Relaxed structures: Fm-3m Au(100) on Fm-3m YP(100)

2 cells of Au(100) on 1 of YP(100), with [010] along [011]; the film is strained by −2.5% and −2.5% in the plane and +3.9% along its normal. The learned potential PET-MAD placed the film on the substrate, for up to three pairs of terminations. DFT then relaxed up to 6 Å on each side of the interface, with the rest of the substrate held and the rest of the film rigid, and the same atoms of each slab alone.

The interface (Au12P5Y5), relaxed in r2SCAN+rVV10:
22
Lattice="4.009 0 0 0 4.009 0 0 0 38.4" pbc="T T F"
P 2.005 2.008 6.911
Y 4.008 0.004 7.03
P 4.006 0.002 9.784
Y 2.004 2.006 9.758
Y 0 0 12.603
P 2.005 2.005 12.603
Y 2.005 1.99 15.417
P 0 3.997 15.434
Y 0 0.044 18.196
P 2.005 2.021 18.289
Au 2.014 1.097 20.6
Au 0.008 3.081 20.96
Au 0.001 1.071 22.961
Au 2.007 3.095 23.001
Au 1.999 1.089 25.136
Au 4.004 3.074 25.168
Au 4 1.076 27.314
Au 1.996 3.081 27.314
Au 1.992 1.071 29.463
Au 3.997 3.076 29.463
Au 3.997 1.072 31.605
Au 1.993 3.076 31.605

The strained slab of Fm-3m Au(100) alone (Au12), relaxed in r2SCAN+rVV10:
12
Lattice="4.009 0 0 0 4.009 0 0 0 24" pbc="T T F"
Au 1.984 1.067 6.679
Au 3.988 3.072 6.679
Au 3.988 1.068 8.787
Au 1.983 3.072 8.787
Au 1.984 1.068 10.935
Au 3.989 3.073 10.935
Au 3.991 1.07 13.066
Au 1.987 3.074 13.066
Au 1.983 1.065 15.215
Au 3.988 3.069 15.215
Au 3.988 1.065 17.356
Au 1.984 3.07 17.356
